Relaxed point defects in ZrO2 (P21/c)

Each is one defect in a periodic cell, named by the atoms that it adds and removes. Nearby atoms may have rearranged, and its site needn't be the most stable one. Unless it was free, the lattice is the bulk crystal's, which may come from another functional.

Sc in place of one Zr atom (O96ScZr47, charge +1), loosely relaxed in r2SCAN:
144
Lattice="-4.2926 10.4509 -5.2517 -4.2926 -10.4509 -5.2517 -6.8782 0 10.5326" pbc="T T T"
Sc -7.777 0.04 -8.987
O -9.232 1.328 -7.927
O -8.787 -1.357 -7.747
O -6.651 1.23 -7.416
O -6.916 -4.324 -7.07
Zr -10.36 -0.217 -6.761
Zr -8.176 2.455 -6.352
Zr -8.121 -2.829 -6.346
O -6.435 -1.609 -6.044
O -6.43 3.559 -6.037
O -4.531 -3.957 -5.372
O -4.507 1.245 -5.394
O -4.535 6.476 -5.361
O -9.694 1.283 -5.335
O -9.212 -1.264 -5.122
O -7.252 1.563 -4.652
O -7.333 -3.497 -4.46
O -7.357 6.927 -4.441
Zr -5.624 2.813 -4.183
Zr -5.58 -7.649 -4.132
Zr -10.78 -2.385 -4.129
Zr -5.626 -2.38 -4.149
Zr -5.646 8.036 -4.147
Zr -8.528 -5.008 -3.73
Zr -3.375 -4.997 -3.728
Zr -8.533 0.215 -3.727
Zr -3.377 0.208 -3.73
Zr -8.547 5.431 -3.702
Zr -3.394 5.433 -3.734
O -6.802 -6.123 -3.44
O -11.966 -0.858 -3.407
O -6.838 -0.922 -3.389
O -6.854 4.26 -3.404
O -4.945 1.338 -2.757
O -10.106 -3.88 -2.735
O -4.966 -3.87 -2.74
O -10.107 1.34 -2.715
O -4.967 6.554 -2.738
O -4.484 -6.541 -2.516
O -9.635 -1.333 -2.492
O -4.481 -1.337 -2.514
O -9.653 3.873 -2.48
O -4.476 3.875 -2.515
O -7.735 0.943 -1.868
O -7.78 -4.335 -1.817
O -2.63 -4.331 -1.823
O -2.606 0.879 -1.817
O -7.773 6.097 -1.812
O -12.977 0.877 -1.712
Zr -6.073 -5.432 -1.526
Zr -11.221 -0.21 -1.489
Zr -6.047 -0.221 -1.518
Zr -6.047 4.988 -1.518
Zr -8.973 -2.819 -1.09
Zr -3.827 -2.833 -1.1
Zr -8.962 2.39 -1.084
Zr -3.796 2.391 -1.106
Zr -8.972 7.6 -1.088
O -7.25 -6.947 -0.78
O -12.398 -1.744 -0.795
O -7.254 -1.713 -0.779
O -2.115 -1.727 -0.808
O -7.249 3.504 -0.778
O -2.05 3.472 -0.809
O -7.251 8.71 -0.79
O -12.452 3.377 -0.648
O -10.537 -3.952 -0.106
O -5.4 -3.969 -0.102
O -10.56 1.281 -0.074
O -5.365 1.273 -0.113
O -10.548 6.476 -0.091
O -5.387 6.493 -0.108
O -10.06 -6.487 0.128
O -4.905 -6.513 0.122
O -10.067 -1.264 0.136
O -4.909 -1.276 0.125
O -4.895 3.952 0.117
O -10.065 3.951 0.153
O -13.376 -3.499 0.831
O -8.205 -3.502 0.834
O -8.192 1.714 0.809
O -3.012 1.707 0.809
O -8.213 6.968 0.834
O -8.226 -8.715 0.85
Zr -6.505 -7.63 1.128
Zr -11.657 -2.394 1.116
Zr -6.472 -2.407 1.122
Zr -6.47 2.833 1.112
Zr -11.558 2.859 1.219
Zr -9.399 -4.995 1.53
Zr -9.359 0.206 1.533
Zr -4.239 0.217 1.53
Zr -9.382 5.459 1.551
O -13.449 1.761 1.729
O -7.651 -0.891 1.836
O -2.523 -0.891 1.834
O -7.665 4.345 1.829
O -12.779 4.402 1.836
O -7.713 -6.15 1.894
O -12.819 -0.898 1.86
O -10.966 -3.881 2.529
O -5.842 -3.917 2.541
O -10.894 1.338 2.538
O -5.813 1.338 2.517
O -10.964 6.578 2.541
O -10.517 -6.563 2.733
O -5.33 3.881 2.748
O -10.469 -1.35 2.77
O -5.326 -1.364 2.755
O -10.479 3.88 2.775
O -10.491 9.114 2.764
O -8.664 -4.406 3.493
O -8.613 0.862 3.466
O -3.491 0.882 3.454
O -8.638 6.098 3.461
Zr -11.985 -0.264 3.715
Zr -6.893 -0.229 3.749
Zr -6.902 5.016 3.736
Zr -6.944 -5.488 3.787
Zr -12.091 -5.427 3.756
Zr -12.081 5.022 3.765
Zr -9.911 -8.001 4.072
Zr -9.81 -2.849 4.182
Zr -9.804 2.376 4.18
Zr -4.68 2.395 4.161
Zr -9.838 7.616 4.176
O -8.09 3.489 4.45
O -8.083 -1.758 4.453
O -11.256 -9.176 5.173
O -6.243 1.268 5.151
O -10.891 -6.505 5.391
O -10.915 -1.291 5.383
O -5.763 -1.274 5.391
O -10.938 3.932 5.392
O -10.972 9.127 5.368
O -9.077 -3.478 6.094
O -9.074 1.731 6.087
Zr -7.36 2.838 6.347
Zr -7.338 -2.396 6.38
Zr -5.114 0.206 6.802
O -8.524 -0.882 7.098
O -8.54 4.353 7.087
O -6.696 1.352 7.757
Zr -7.767 -0.231 9.017

Ga in place of one Zr atom (GaO48Zr23, charge +1), loosely relaxed in r2SCAN:
72
Lattice="6.0163 -5.2254 -5.2712 6.0163 5.2254 -5.2712 3.4307 0 10.5131" pbc="T T T"
O 8.509 0.856 -7.058
Zr 10.262 -0.18 -6.799
Zr 7.366 2.408 -6.354
O 9.086 -1.796 -5.961
O 10.948 1.28 -5.382
O 6.282 -1.227 -5.184
O 11.458 -1.237 -5.138
O 6.22 4.059 -5.085
O 7.04 -3.78 -4.654
O 8.13 1.725 -4.452
Zr 9.85 2.847 -4.172
Zr 4.719 -2.376 -4.106
Zr 10.023 -2.302 -4.139
Zr 6.938 0.216 -3.76
Zr 12.132 0.277 -3.74
O 8.647 -0.98 -3.436
O 5.372 1.324 -2.754
O 10.55 1.354 -2.756
O 5.252 -3.938 -2.726
O 5.845 -1.351 -2.529
O 11.041 -1.308 -2.531
O 5.832 3.853 -2.482
O 7.697 -4.31 -1.98
O 7.718 0.881 -1.852
O 12.938 0.952 -1.853
O 2.546 0.919 -1.813
Zr 4.254 -0.214 -1.523
Zr 9.426 -0.219 -1.539
Zr 6.493 -2.864 -1.171
Zr 6.529 2.356 -1.115
O 3.078 -1.742 -0.819
O 8.22 -1.721 -0.837
O 8.21 3.522 -0.824
O 4.899 1.297 -0.109
O 10.092 1.282 -0.139
O 5.407 -1.259 0.099
O 10.56 -1.258 0.085
O 7.302 -3.534 0.716
O 7.261 1.714 0.785
O 12.444 1.718 0.791
Zr 8.972 -2.38 1.045
Zr 8.99 2.827 1.081
Zr 6.067 0.202 1.515
Zr 11.225 0.243 1.499
O 2.652 -0.862 1.788
O 7.764 -0.913 1.829
Ga 0.908 -0.123 1.788
O 7.794 4.314 1.844
O 12.887 -0.948 1.877
O 9.675 -3.866 2.44
O 4.487 1.385 2.487
O 9.648 1.358 2.49
O 4.963 -1.317 2.749
O 10.105 -1.301 2.685
O 10.137 3.886 2.745
O 6.821 0.899 3.418
Zr 3.391 -0.206 3.711
Zr 8.536 -0.193 3.731
Zr 8.566 4.953 3.711
Zr 10.822 -2.733 3.968
Zr 5.661 -2.809 4.164
Zr 5.641 2.391 4.157
O 7.358 -1.687 4.491
O 7.358 3.509 4.46
O 9.221 -3.788 5.026
O 4.068 1.271 5.103
O 9.212 1.312 5.131
O 4.541 -1.269 5.377
O 6.399 1.721 6.05
Zr 8.121 2.843 6.365
Zr 5.212 0.216 6.761
O 6.931 -0.888 7.099

Ga in place of one Zr atom (GaO96Zr47, charge -1), relaxed in r2SCAN:
144
Lattice="-4.2926 10.4509 -5.2517 -4.2926 -10.4509 -5.2517 -6.8782 0 10.5326" pbc="T T T"
Ga -7.572 0.151 -8.855
O -9.172 1.269 -8.071
O -8.761 -1.365 -7.741
O -6.925 -4.339 -7.069
O -6.906 0.856 -7.049
Zr -10.317 -0.217 -6.796
Zr -8.09 2.366 -6.39
Zr -8.11 -2.827 -6.349
O -6.374 3.488 -6.07
O -6.377 -1.745 -6.042
O -4.675 -9.036 -5.531
O -4.539 -3.947 -5.365
O -9.68 1.28 -5.39
O -4.531 1.278 -5.367
O -4.527 6.532 -5.369
O -9.206 -1.263 -5.122
O -7.358 -3.486 -4.415
O -7.36 1.74 -4.436
O -7.344 6.976 -4.424
Zr -5.588 -7.67 -4.161
Zr -10.778 -2.397 -4.143
Zr -5.628 -2.393 -4.136
Zr -5.633 2.835 -4.149
Zr -5.585 8.11 -4.137
Zr -8.528 -5.016 -3.714
Zr -3.399 -5.005 -3.729
Zr -8.544 0.225 -3.723
Zr -3.392 0.223 -3.726
Zr -8.54 5.458 -3.726
Zr -3.391 5.457 -3.727
O -6.807 -6.109 -3.43
O -11.963 -0.885 -3.429
O -6.816 -0.87 -3.428
O -6.817 4.354 -3.437
O -10.117 -3.883 -2.727
O -4.96 -3.885 -2.73
O -10.12 1.348 -2.739
O -4.982 1.347 -2.742
O -4.967 6.567 -2.738
O -4.483 -6.59 -2.51
O -9.637 -1.346 -2.496
O -4.484 -1.342 -2.497
O -9.642 3.884 -2.492
O -4.49 3.887 -2.509
O -7.788 -4.356 -1.791
O -2.634 -4.35 -1.803
O -12.936 0.873 -1.818
O -7.799 0.876 -1.796
O -2.665 0.875 -1.817
O -7.792 6.099 -1.8
Zr -6.051 -5.451 -1.522
Zr -11.217 -0.22 -1.51
Zr -6.063 -0.215 -1.513
Zr -6.059 5.011 -1.518
Zr -8.979 -2.835 -1.084
Zr -3.799 -2.824 -1.081
Zr -8.987 2.398 -1.082
Zr -3.824 2.402 -1.095
Zr -8.974 7.617 -1.084
O -7.248 -6.955 -0.801
O -12.392 -1.738 -0.793
O -7.246 -1.74 -0.802
O -2.062 -1.729 -0.803
O -7.255 3.493 -0.803
O -2.132 3.531 -0.806
O -7.238 8.714 -0.808
O -10.551 -3.96 -0.099
O -5.388 -3.949 -0.105
O -10.558 1.263 -0.1
O -5.408 1.273 -0.108
O -10.556 6.488 -0.095
O -5.391 6.492 -0.108
O -10.07 -6.492 0.13
O -4.911 -6.487 0.12
O -10.067 -1.268 0.138
O -4.916 -1.264 0.127
O -10.099 3.939 0.144
O -4.928 3.96 0.127
O -8.209 -8.713 0.814
O -13.376 -3.484 0.836
O -8.222 -3.49 0.837
O -13.465 1.663 0.847
O -8.226 1.739 0.831
O -3.078 1.739 0.818
O -8.222 6.956 0.829
Zr -6.482 -7.609 1.105
Zr -11.659 -2.374 1.136
Zr -6.49 -2.396 1.117
Zr -11.729 2.781 1.127
Zr -6.497 2.836 1.113
Zr -9.416 -5.009 1.549
Zr -9.411 0.22 1.542
Zr -4.252 0.227 1.534
Zr -9.428 5.437 1.541
O -7.682 -6.107 1.837
O -7.675 -0.872 1.825
O -2.536 -0.885 1.827
O -12.846 4.347 1.846
O -7.689 4.353 1.827
O -12.834 -0.892 1.862
O -10.982 -3.878 2.539
O -5.831 -3.882 2.527
O -10.981 1.337 2.534
O -5.828 1.345 2.518
O -10.989 6.576 2.534
O -10.515 -6.574 2.761
O -10.492 -1.344 2.769
O -5.349 -1.345 2.759
O -10.521 3.878 2.769
O -5.354 3.881 2.752
O -10.497 9.113 2.776
O -3.479 0.89 3.438
O -8.658 -4.359 3.471
O -8.653 0.878 3.461
O -8.663 6.111 3.459
Zr -6.923 -0.22 3.742
Zr -6.928 5.016 3.742
Zr -6.933 -5.462 3.761
Zr -12.082 -5.447 3.761
Zr -12.076 -0.226 3.762
Zr -12.073 5.017 3.759
Zr -9.87 -8.099 4.185
Zr -9.84 -2.833 4.177
Zr -9.842 2.399 4.17
Zr -4.678 2.394 4.155
Zr -9.836 7.648 4.183
O -8.132 -6.976 4.481
O -8.107 -1.739 4.458
O -8.11 3.492 4.45
O -6.25 1.268 5.135
O -10.933 -6.467 5.393
O -10.927 -1.271 5.404
O -5.781 -1.273 5.387
O -10.935 3.974 5.396
O -10.908 9.33 5.464
O -9.085 -3.487 6.097
O -9.084 1.745 6.09
Zr -7.36 -2.383 6.387
Zr -7.35 2.834 6.369
Zr -5.102 0.22 6.78
O -8.539 -0.865 7.086
O -8.541 4.352 7.085
O -6.671 1.33 7.735
Zr -7.772 -0.176 9.03

Ga in place of one Zr atom (GaO96Zr47, atomic moments summing to 0.9 μB), relaxed in r2SCAN:
144
Lattice="-4.2926 10.4509 -5.2517 -4.2926 -10.4509 -5.2517 -6.8782 0 10.5326" pbc="T T T"
Ga -7.602 0.119 -8.843
O -9.173 1.265 -8.072
O -8.756 -1.362 -7.742
O -6.919 -4.329 -7.068
O -6.903 0.855 -7.057
Zr -10.323 -0.217 -6.793
Zr -8.099 2.371 -6.389
Zr -8.12 -2.829 -6.347
O -6.379 -1.736 -6.056
O -6.378 3.484 -6.073
O -4.669 -9.026 -5.531
O -4.537 -3.947 -5.362
O -9.68 1.28 -5.393
O -4.526 1.279 -5.364
O -4.524 6.534 -5.365
O -9.204 -1.263 -5.125
O -7.354 -3.484 -4.419
O -7.355 1.735 -4.445
O -7.342 6.976 -4.426
Zr -5.591 -7.67 -4.159
Zr -10.78 -2.396 -4.141
Zr -5.623 -2.396 -4.137
Zr -5.629 2.834 -4.148
Zr -5.587 8.11 -4.137
Zr -8.528 -5.017 -3.714
Zr -3.403 -5.009 -3.728
Zr -8.543 0.223 -3.725
Zr -3.389 0.224 -3.721
Zr -8.54 5.459 -3.723
Zr -3.397 5.455 -3.723
O -6.807 -6.111 -3.431
O -11.965 -0.882 -3.42
O -6.811 -0.869 -3.438
O -6.818 4.349 -3.438
O -10.115 -3.882 -2.726
O -4.958 -3.886 -2.73
O -10.116 1.344 -2.74
O -4.979 1.349 -2.74
O -4.968 6.57 -2.736
O -4.488 -6.596 -2.51
O -9.633 -1.345 -2.498
O -4.483 -1.344 -2.501
O -9.643 3.883 -2.491
O -4.489 3.888 -2.509
O -7.787 -4.356 -1.792
O -2.631 -4.352 -1.805
O -12.933 0.879 -1.799
O -7.796 0.875 -1.8
O -2.66 0.878 -1.814
O -7.792 6.1 -1.799
Zr -6.053 -5.45 -1.52
Zr -11.203 -0.219 -1.509
Zr -6.058 -0.214 -1.513
Zr -6.061 5.014 -1.516
Zr -8.973 -2.835 -1.087
Zr -3.801 -2.822 -1.08
Zr -8.981 2.398 -1.085
Zr -3.827 2.403 -1.094
Zr -8.972 7.619 -1.085
O -7.249 -6.954 -0.797
O -12.389 -1.729 -0.785
O -7.242 -1.74 -0.804
O -2.058 -1.728 -0.808
O -7.254 3.493 -0.803
O -2.13 3.536 -0.805
O -7.239 8.716 -0.807
O -10.55 -3.955 -0.093
O -5.387 -3.949 -0.105
O -10.559 1.266 -0.096
O -5.407 1.275 -0.106
O -10.552 6.486 -0.092
O -5.391 6.495 -0.104
O -10.069 -6.49 0.131
O -4.912 -6.488 0.122
O -10.061 -1.267 0.136
O -4.912 -1.264 0.126
O -10.095 3.94 0.147
O -4.928 3.96 0.125
O -8.21 -8.718 0.822
O -8.22 -3.489 0.84
O -13.456 1.621 0.849
O -8.225 1.742 0.832
O -3.075 1.742 0.818
O -8.223 6.961 0.834
O -13.373 -3.472 0.852
Zr -6.481 -7.612 1.107
Zr -11.641 -2.381 1.132
Zr -6.485 -2.396 1.118
Zr -11.695 2.791 1.131
Zr -6.495 2.839 1.117
Zr -9.409 -5.01 1.548
Zr -9.402 0.22 1.542
Zr -4.254 0.227 1.533
Zr -9.421 5.442 1.546
O -7.684 -6.115 1.845
O -7.673 -0.872 1.827
O -2.532 -0.88 1.823
O -7.687 4.357 1.832
O -12.844 -0.891 1.861
O -12.856 4.317 1.851
O -10.977 -3.878 2.538
O -5.831 -3.883 2.53
O -10.981 1.337 2.534
O -5.826 1.345 2.522
O -10.989 6.571 2.538
O -10.515 -6.575 2.762
O -10.497 -1.344 2.765
O -5.348 -1.342 2.76
O -10.517 3.878 2.765
O -5.352 3.883 2.755
O -10.5 9.114 2.78
O -3.476 0.893 3.436
O -8.657 -4.365 3.477
O -8.653 0.878 3.464
O -8.663 6.123 3.472
Zr -6.921 -0.22 3.746
Zr -6.923 5.02 3.743
Zr -6.93 -5.463 3.762
Zr -12.076 -5.444 3.762
Zr -12.057 -0.217 3.767
Zr -12.068 5.018 3.762
Zr -9.877 -8.089 4.173
Zr -9.837 -2.835 4.178
Zr -9.837 2.401 4.172
Zr -4.677 2.394 4.157
Zr -9.839 7.656 4.188
O -8.136 -6.983 4.497
O -8.107 -1.742 4.461
O -8.11 3.497 4.455
O -6.25 1.271 5.139
O -10.929 -6.474 5.395
O -10.925 -1.27 5.402
O -5.78 -1.272 5.391
O -10.937 3.977 5.396
O -10.919 9.338 5.463
O -9.08 -3.497 6.1
O -9.081 1.747 6.093
Zr -7.355 -2.385 6.39
Zr -7.348 2.838 6.37
Zr -5.105 0.217 6.781
O -8.537 -0.868 7.091
O -8.544 4.357 7.087
O -6.668 1.334 7.739
Zr -7.772 -0.173 9.031

Ti in place of one Zr atom (O48TiZr23, charge -2, atomic moments summing to 1.7 μB), loosely relaxed in r2SCAN:
72
Lattice="6.0163 -5.2254 -5.2712 6.0163 5.2254 -5.2712 3.4307 0 10.5131" pbc="T T T"
O 8.505 0.845 -7.059
Zr 10.299 -0.21 -6.816
Zr 7.339 2.411 -6.367
Zr 7.367 -2.88 -6.327
O 9.095 -1.75 -6.102
O 10.926 1.262 -5.364
O 6.266 -1.263 -5.153
O 11.426 -1.268 -5.156
O 6.265 3.927 -5.207
O 8.09 -3.451 -4.448
O 8.084 1.758 -4.441
Zr 9.788 -2.409 -4.192
Zr 9.816 2.868 -4.164
Zr 6.918 0.223 -3.751
Zr 12.061 0.219 -3.743
O 8.667 -0.834 -3.466
O 5.349 1.34 -2.765
O 5.26 -3.875 -2.7
O 10.491 1.358 -2.746
O 5.848 -1.344 -2.526
O 10.977 -1.337 -2.517
O 5.819 3.856 -2.515
O 7.652 -4.354 -1.828
O 2.542 0.857 -1.837
O 7.664 0.867 -1.813
O 12.828 0.881 -1.832
Zr 4.262 -0.234 -1.544
Zr 9.396 -0.219 -1.536
Zr 14.592 -0.211 -1.531
Zr 6.482 -2.867 -1.133
Zr 6.473 2.407 -1.126
O 3.09 -1.768 -0.846
O 8.231 -1.751 -0.834
O 8.221 3.48 -0.832
O 4.921 1.264 -0.137
O 10.059 1.268 -0.126
O 5.41 -1.264 0.103
O 10.549 -1.265 0.111
O 7.248 -3.495 0.81
O 7.242 1.744 0.809
O 12.375 1.749 0.809
Zr 8.978 -2.402 1.089
Zr 8.972 2.845 1.083
Zr 6.054 0.225 1.51
Zr 11.211 0.22 1.534
Ti 0.878 0.234 1.562
O 2.642 -0.864 1.79
O 7.79 -0.876 1.794
O 12.928 -0.869 1.794
O 7.788 4.351 1.809
O 9.656 -3.899 2.485
O 4.492 1.35 2.502
O 9.621 1.354 2.5
O 10.108 -1.36 2.739
O 4.98 -1.339 2.739
O 10.138 3.884 2.704
O 6.819 0.879 3.43
Zr 3.346 -0.207 3.673
Zr 8.549 -0.235 3.727
Zr 5.626 -2.829 4.157
Zr 5.635 2.395 4.151
O 7.352 -1.733 4.431
O 7.345 3.513 4.433
O 9.137 -3.918 5.103
O 4.056 1.274 5.126
O 9.197 1.256 5.124
O 4.529 -1.261 5.357
O 6.398 1.751 6.057
Zr 8.161 2.888 6.347
Zr 8.159 -2.446 6.359
Zr 5.23 0.22 6.757
O 6.953 -0.877 7.044

Ti in place of one Zr atom (O48TiZr23, charge -1, atomic moments summing to 0.9 μB), loosely relaxed in r2SCAN:
72
Lattice="6.0163 -5.2254 -5.2712 6.0163 5.2254 -5.2712 3.4307 0 10.5131" pbc="T T T"
O 8.523 0.872 -7.079
Zr 10.287 -0.21 -6.816
Zr 7.352 -2.858 -6.355
Zr 7.342 2.413 -6.365
O 9.078 -1.745 -6.089
O 10.928 1.263 -5.382
O 11.406 -1.274 -5.156
O 6.281 3.978 -5.156
O 6.26 -1.261 -5.149
O 8.095 -3.518 -4.466
O 8.098 1.739 -4.454
Zr 9.795 -2.412 -4.183
Zr 9.814 2.861 -4.165
Zr 6.916 0.226 -3.748
Zr 12.067 0.216 -3.747
O 8.647 -0.871 -3.458
O 5.348 1.348 -2.761
O 10.493 1.35 -2.757
O 5.31 -3.882 -2.73
O 5.834 -1.347 -2.525
O 10.974 -1.341 -2.522
O 5.825 3.88 -2.513
O 7.635 -4.374 -1.861
O 2.531 0.871 -1.837
O 7.671 0.873 -1.822
O 12.832 0.885 -1.838
Zr 4.252 -0.225 -1.543
Zr 9.4 -0.222 -1.538
Zr 14.585 -0.205 -1.529
Zr 6.476 -2.855 -1.129
Zr 6.481 2.406 -1.122
O 3.081 -1.75 -0.83
O 8.224 -1.756 -0.84
O 8.217 3.49 -0.823
O 4.918 1.265 -0.134
O 10.063 1.268 -0.13
O 5.402 -1.268 0.104
O 10.544 -1.266 0.107
O 7.251 -3.507 0.789
O 7.243 1.739 0.803
O 12.391 1.738 0.797
Zr 8.972 -2.4 1.085
Zr 8.971 2.845 1.09
Zr 6.056 0.224 1.51
Zr 11.209 0.223 1.523
Ti 0.927 0.242 1.578
O 2.628 -0.874 1.806
O 7.785 -0.88 1.797
O 12.927 -0.88 1.801
O 7.782 4.345 1.815
O 9.647 -3.888 2.486
O 4.487 1.346 2.501
O 9.628 1.351 2.5
O 4.968 -1.339 2.739
O 10.108 -1.349 2.737
O 10.125 3.886 2.723
O 6.818 0.884 3.428
Zr 3.363 -0.216 3.692
Zr 8.544 -0.225 3.724
Zr 5.627 -2.831 4.153
Zr 5.636 2.397 4.152
O 7.355 -1.734 4.432
O 7.36 3.51 4.442
O 9.189 -3.935 5.121
O 4.055 1.272 5.123
O 9.202 1.274 5.125
O 4.53 -1.265 5.363
O 6.398 1.747 6.057
Zr 8.142 -2.43 6.352
Zr 8.154 2.884 6.352
Zr 5.22 0.224 6.762
O 6.939 -0.885 7.053

Ti in place of one Zr atom (O96TiZr47), relaxed in r2SCAN:
144
Lattice="-4.2926 10.4509 -5.2517 -4.2926 -10.4509 -5.2517 -6.8782 0 10.5326" pbc="T T T"
Ti -7.597 0.261 -8.963
O -9.186 1.301 -8.037
O -8.766 -1.35 -7.749
O -6.925 -4.353 -7.058
O -6.944 0.852 -7.129
Zr -10.322 -0.221 -6.788
Zr -8.111 -2.826 -6.353
Zr -8.108 2.384 -6.373
O -6.376 -1.738 -6.064
O -6.371 3.47 -6.077
O -4.527 -9.166 -5.367
O -4.534 -3.958 -5.364
O -9.678 1.277 -5.377
O -4.539 1.263 -5.375
O -4.523 6.509 -5.364
O -9.202 -1.267 -5.122
O -7.34 1.712 -4.462
O -7.354 -3.483 -4.425
O -7.339 6.969 -4.42
Zr -5.605 -7.645 -4.145
Zr -10.777 -2.392 -4.137
Zr -5.623 -2.396 -4.139
Zr -5.626 2.825 -4.149
Zr -5.584 8.094 -4.128
Zr -8.532 -5.008 -3.715
Zr -3.391 -5.007 -3.727
Zr -8.538 0.217 -3.722
Zr -3.382 0.213 -3.722
Zr -3.39 5.445 -3.721
Zr -8.534 5.453 -3.719
O -6.803 -6.102 -3.433
O -11.966 -0.874 -3.421
O -6.806 -0.875 -3.43
O -6.812 4.342 -3.435
O -10.115 -3.881 -2.722
O -4.954 -3.884 -2.731
O -10.112 1.344 -2.733
O -4.959 1.341 -2.737
O -4.96 6.565 -2.732
O -4.484 -6.582 -2.504
O -9.636 -1.342 -2.493
O -4.475 -1.347 -2.496
O -9.642 3.883 -2.49
O -4.481 3.88 -2.506
O -7.787 -4.35 -1.792
O -2.629 -4.357 -1.804
O -12.941 0.879 -1.789
O -7.785 0.88 -1.803
O -2.63 0.872 -1.802
O -7.788 6.096 -1.795
Zr -6.053 -5.443 -1.516
Zr -11.212 -0.216 -1.507
Zr -6.054 -0.22 -1.512
Zr -6.053 5.006 -1.513
Zr -8.976 -2.83 -1.082
Zr -3.797 -2.829 -1.079
Zr -8.973 2.395 -1.086
Zr -3.815 2.393 -1.095
Zr -8.97 7.62 -1.084
O -7.244 -6.955 -0.797
O -12.391 -1.742 -0.793
O -7.244 -1.736 -0.798
O -2.052 -1.739 -0.802
O -7.245 3.489 -0.799
O -2.079 3.48 -0.812
O -7.237 8.717 -0.803
O -5.383 -3.952 -0.101
O -10.559 -3.947 -0.088
O -10.555 1.272 -0.095
O -5.394 1.271 -0.105
O -10.551 6.491 -0.094
O -5.391 6.494 -0.105
O -10.072 -6.487 0.136
O -4.907 -6.494 0.123
O -10.073 -1.264 0.14
O -4.91 -1.268 0.13
O -10.083 3.949 0.147
O -4.912 3.956 0.127
O -8.217 -8.712 0.831
O -13.375 -3.482 0.849
O -8.22 -3.489 0.837
O -8.222 1.74 0.834
O -3.059 1.736 0.822
O -8.219 6.966 0.834
O -13.412 1.654 0.878
Zr -6.485 -7.614 1.114
Zr -11.664 -2.381 1.123
Zr -6.487 -2.396 1.119
Zr -11.646 2.826 1.137
Zr -6.489 2.835 1.118
Zr -9.407 0.221 1.543
Zr -4.248 0.224 1.54
Zr -9.408 5.45 1.547
Zr -9.411 -5.003 1.55
O -7.682 -6.105 1.841
O -7.681 -0.877 1.832
O -2.527 -0.88 1.824
O -12.912 -0.843 1.814
O -12.839 4.33 1.844
O -7.677 4.356 1.831
O -10.984 -3.874 2.536
O -5.827 -3.884 2.53
O -10.992 1.343 2.531
O -5.827 1.344 2.528
O -10.985 6.57 2.538
O -10.502 -6.576 2.77
O -10.547 -1.336 2.757
O -5.349 -1.342 2.761
O -10.504 3.876 2.763
O -5.346 3.883 2.757
O -10.497 9.11 2.782
O -3.479 0.891 3.444
O -8.66 -4.358 3.474
O -8.66 0.869 3.464
O -8.658 6.107 3.467
Zr -6.923 -0.22 3.75
Zr -6.922 5.012 3.748
Zr -6.93 -5.454 3.756
Zr -12.076 -5.447 3.76
Zr -12.093 -0.216 3.751
Zr -12.071 5.008 3.761
Zr -9.858 -8.072 4.176
Zr -9.846 -2.83 4.177
Zr -9.84 2.391 4.176
Zr -4.677 2.394 4.164
Zr -9.837 7.633 4.185
O -8.123 -6.984 4.492
O -8.115 -1.738 4.459
O -8.109 3.487 4.457
O -6.256 1.269 5.155
O -10.921 -6.494 5.4
O -10.93 -1.271 5.399
O -5.781 -1.269 5.394
O -10.934 3.962 5.397
O -10.884 9.264 5.458
O -9.085 -3.49 6.096
O -9.087 1.741 6.094
Zr -7.357 -2.391 6.384
Zr -7.351 2.834 6.375
Zr -5.11 0.221 6.798
O -8.53 -0.872 7.097
O -8.535 4.353 7.089
O -6.687 1.345 7.786
Zr -7.763 -0.205 9.037
